Relaxed surfaces of V2Nb3Ge3C (P63/mcm)

Miller indices refer to the conventional cell with roughly a = 7.4 Å, c = 5.3 Å. A slab's termination, or an adsorbate's site, needn't be the most stable one. Unless it was free, the lattice is the bulk crystal's, which may come from another functional.

A (10-10) slab (4 C, 12 Ge, 12 Nb and 8 V atoms), relaxed in r2SCAN+rVV10:
36
Lattice="5.2246 0 0 0 7.5027 0 0 0 26.6101" pbc="T T F"
Ge 1.306 2.117 7.332
Ge 3.918 5.386 7.332
V 0 0 7.996
V 2.612 0 7.997
Nb 3.919 2.885 8.47
Nb 1.306 4.618 8.47
C 0 3.751 10.015
C 2.612 3.751 10.015
Ge 3.919 0.688 10.076
Nb 1.306 1.999 10.067
Nb 3.918 5.504 10.067
Ge 1.306 6.814 10.076
Nb 3.919 2.872 11.564
Nb 1.306 4.631 11.564
V 0 0 12.221
V 2.612 0 12.22
Ge 1.306 2.213 12.731
Ge 3.918 5.29 12.731
Ge 3.918 1.539 13.879
Ge 1.306 5.964 13.879
V 0 3.751 14.389
V 2.612 3.751 14.39
Nb 1.306 0.879 15.046
Nb 3.919 6.623 15.046
Nb 3.918 1.753 16.543
Ge 1.306 3.063 16.534
Ge 3.919 4.44 16.534
Nb 1.306 5.75 16.543
C 0 0 16.595
C 2.612 0 16.595
Nb 1.306 0.867 18.141
Nb 3.919 6.636 18.141
V 0 3.751 18.614
V 2.612 3.751 18.613
Ge 3.918 1.634 19.278
Ge 1.306 5.868 19.278

A (11-20) slab (6 C, 18 Ge, 18 Nb and 12 V atoms), relaxed in r2SCAN+rVV10:
54
Lattice="5.2246 0 0 0 12.995 0 0 0 25.8015" pbc="T T F"
Nb 3.919 0 7.549
Ge 3.919 2.668 7.598
Ge 3.919 10.327 7.598
Nb 1.306 1.635 8.314
Nb 1.306 11.36 8.314
Ge 3.919 6.497 8.443
C 0.028 0 9.106
C 2.585 0 9.104
V 2.623 4.293 9.174
V 5.215 4.292 9.174
V 2.623 8.702 9.174
V 5.215 8.703 9.174
Ge 1.306 6.497 9.496
Nb 3.918 1.522 10.086
Nb 3.918 11.473 10.086
Ge 1.306 2.665 10.706
Ge 1.306 10.33 10.706
Nb 1.306 0 10.872
Nb 3.919 6.497 11.143
Ge 3.919 3.847 11.381
Ge 3.919 9.148 11.381
Nb 1.307 4.984 11.994
Nb 1.307 8.011 11.994
Ge 3.919 0 12.257
V 0 2.168 12.901
V 2.612 2.168 12.901
C 0 6.497 12.901
C 2.612 6.497 12.901
V 0 10.827 12.901
V 2.612 10.827 12.901
Ge 1.305 0 13.545
Nb 3.918 4.984 13.807
Nb 3.918 8.011 13.807
Ge 1.306 3.847 14.421
Ge 1.306 9.148 14.421
Nb 1.305 6.497 14.658
Nb 3.919 0 14.93
Ge 3.918 2.665 15.096
Ge 3.918 10.33 15.096
Nb 1.307 1.522 15.716
Nb 1.307 11.473 15.716
Ge 3.918 6.497 16.306
V 0.01 4.292 16.628
V 2.602 4.293 16.627
V 0.01 8.703 16.628
V 2.602 8.702 16.627
C 2.64 0 16.697
C 5.197 0 16.696
Ge 1.306 6.497 17.358
Nb 3.918 1.635 17.487
Nb 3.918 11.36 17.487
Ge 1.306 2.668 18.204
Ge 1.306 10.327 18.204
Nb 1.305 0 18.253

A (21-30) slab (10 C, 30 Ge, 30 Nb and 20 V atoms), relaxed in r2SCAN+rVV10:
90
Lattice="5.2246 0 0 0 19.8501 0 0 0 28.6343" pbc="T T F"
Ge 3.919 16.56 7.409
Nb 3.918 13.907 7.858
Nb 1.306 15.625 8.312
Ge 3.918 11.288 8.401
Ge 1.306 0.758 8.729
V 0.019 18.391 8.71
V 2.594 18.391 8.71
Nb 1.306 12.427 8.92
C 0.029 14.178 9.394
C 2.583 14.178 9.394
Ge 3.918 3.804 9.791
Ge 3.918 7.692 9.936
Nb 3.919 1.099 10.08
Nb 3.919 15.854 10.068
V 2.622 9.988 10.258
V 5.214 9.988 10.258
Ge 1.306 17.077 10.487
Nb 1.306 2.779 10.606
Nb 3.919 12.867 10.633
Ge 3.919 18.372 10.9
V 2.638 5.647 11.038
V 5.199 5.647 11.038
Ge 1.306 7.872 10.961
Nb 1.306 14.504 11.139
Nb 1.306 19.618 11.291
Ge 1.306 11.865 11.468
C 2.614 1.434 11.806
C 5.223 1.434 11.806
Ge 3.918 10.833 12.345
Nb 3.918 3.07 12.415
Ge 3.919 14.759 12.489
Nb 3.918 8.187 12.592
V 2.613 17.009 12.707
V 5.223 17.009 12.707
Ge 1.306 4.323 12.815
Nb 3.918 0.092 13.003
Nb 1.306 9.826 13.156
Ge 3.918 5.613 13.288
Nb 1.306 1.767 13.536
V 2.613 12.754 13.544
V 5.224 12.754 13.544
Nb 1.306 6.845 13.693
Ge 1.306 15.01 13.77
Ge 1.306 18.946 13.876
C 0 8.507 14.317
C 2.612 8.507 14.317
Ge 3.918 17.919 14.759
Ge 3.918 2.005 14.864
Nb 3.918 10.169 14.941
V 0.001 4.26 15.091
V 2.611 4.26 15.091
Nb 3.918 15.247 15.098
Ge 1.306 11.401 15.346
Nb 3.918 7.189 15.478
Nb 1.306 16.923 15.632
Ge 3.918 12.692 15.82
V 0.001 0.005 15.927
V 2.611 0.005 15.927
Nb 1.306 8.827 16.043
Ge 1.306 2.255 16.145
Nb 1.306 13.944 16.219
Ge 1.306 6.182 16.289
C 0.001 15.58 16.828
C 2.611 15.58 16.828
Ge 3.918 5.149 17.166
Nb 3.918 17.246 17.343
Nb 3.918 2.511 17.495
V 0.026 11.368 17.596
V 2.587 11.368 17.596
Ge 3.918 9.142 17.673
Ge 1.306 18.493 17.735
Nb 1.306 4.148 18.002
Nb 3.918 14.236 18.029
Ge 3.918 19.787 18.148
V 0.01 7.027 18.377
V 2.602 7.027 18.377
Nb 1.306 1.161 18.566
Nb 1.306 15.915 18.555
Ge 1.306 9.322 18.698
Ge 1.306 13.211 18.843
C 2.641 2.836 19.241
C 5.195 2.836 19.241
Nb 3.919 4.588 19.714
Ge 3.918 16.256 19.905
V 2.631 18.474 19.924
V 5.206 18.474 19.924
Ge 1.306 5.727 20.233
Nb 3.918 1.389 20.322
Nb 1.306 3.107 20.776
Ge 1.306 0.454 21.226

A (11-22) slab (10 C, 30 Ge, 30 Nb and 20 V atoms, net moment 1.6 μB), relaxed in r2SCAN+rVV10:
90
Lattice="9.1425 0 0 0 12.995 0 0 0 24.7299" pbc="T T F"
Ge 6.423 0 7.431
C 3.136 0 7.805
Ge 5.572 3.86 7.811
Ge 5.572 9.135 7.811
Nb 1.688 1.525 7.869
Nb 1.688 11.47 7.869
Ge 0.432 3.836 8.033
C 7.591 6.497 7.972
Ge 0.432 9.159 8.033
V 7.549 2.203 8.17
V 3.047 4.234 8.209
Nb 0.501 6.497 8.241
Nb 5.587 6.497 8.212
V 3.047 8.761 8.209
V 7.549 10.792 8.17
Ge 8.835 0 8.555
Nb 4.516 1.497 8.624
Nb 4.516 11.498 8.624
Ge 3.137 6.497 9.364
Nb 7.613 4.934 9.599
Nb 7.613 8.061 9.599
Ge 2.529 2.654 10.112
Ge 2.529 10.341 10.112
Nb 2.304 0 10.184
C 4.485 0 10.18
V 9.072 2.154 10.193
V 4.493 4.342 10.249
C 9.069 6.497 10.218
V 4.493 8.653 10.249
V 9.072 10.84 10.193
Nb 6.74 0 10.312
Ge 6.486 2.673 10.424
Ge 6.486 10.322 10.424
Nb 1.41 4.958 10.812
Nb 1.41 8.037 10.812
Ge 5.807 6.497 10.908
Ge 0.091 0 11.639
Nb 4.508 1.523 11.781
Nb 4.508 11.472 11.781
Ge 8.527 3.829 12.127
Ge 8.527 9.166 12.127
Nb 8.336 6.497 12.276
C 5.971 0 12.365
V 1.4 2.163 12.365
V 5.971 4.336 12.365
C 1.4 6.497 12.365
V 5.971 8.659 12.365
V 1.4 10.832 12.365
Nb 3.606 6.497 12.454
Ge 3.416 3.829 12.603
Ge 3.416 9.166 12.603
Nb 7.435 1.523 12.949
Nb 7.435 11.472 12.949
Ge 2.709 0 13.091
Ge 6.136 6.497 13.822
Nb 1.39 4.958 13.918
Nb 1.39 8.037 13.918
Ge 5.456 2.673 14.306
Ge 5.456 10.322 14.306
Nb 5.202 0 14.418
Nb 0.496 0 14.546
C 7.457 0 14.549
V 2.87 2.154 14.537
V 7.45 4.342 14.481
C 2.873 6.497 14.512
V 7.45 8.653 14.481
V 2.87 10.84 14.537
Ge 0.271 2.654 14.618
Ge 0.271 10.341 14.618
Nb 4.33 4.934 15.131
Nb 4.33 8.061 15.131
Ge 8.806 6.497 15.366
Nb 7.426 1.497 16.106
Nb 7.426 11.498 16.106
Ge 3.107 0 16.175
V 8.895 4.234 16.521
Nb 2.299 6.497 16.489
Nb 6.356 6.497 16.518
V 8.895 8.761 16.521
V 4.394 2.203 16.56
V 4.394 10.792 16.56
Ge 2.368 3.836 16.697
Ge 2.368 9.159 16.697
C 4.352 6.497 16.758
C 8.807 0 16.925
Nb 1.112 1.525 16.861
Ge 6.37 3.86 16.918
Ge 6.37 9.135 16.918
Nb 1.112 11.47 16.861
Ge 5.52 0 17.299
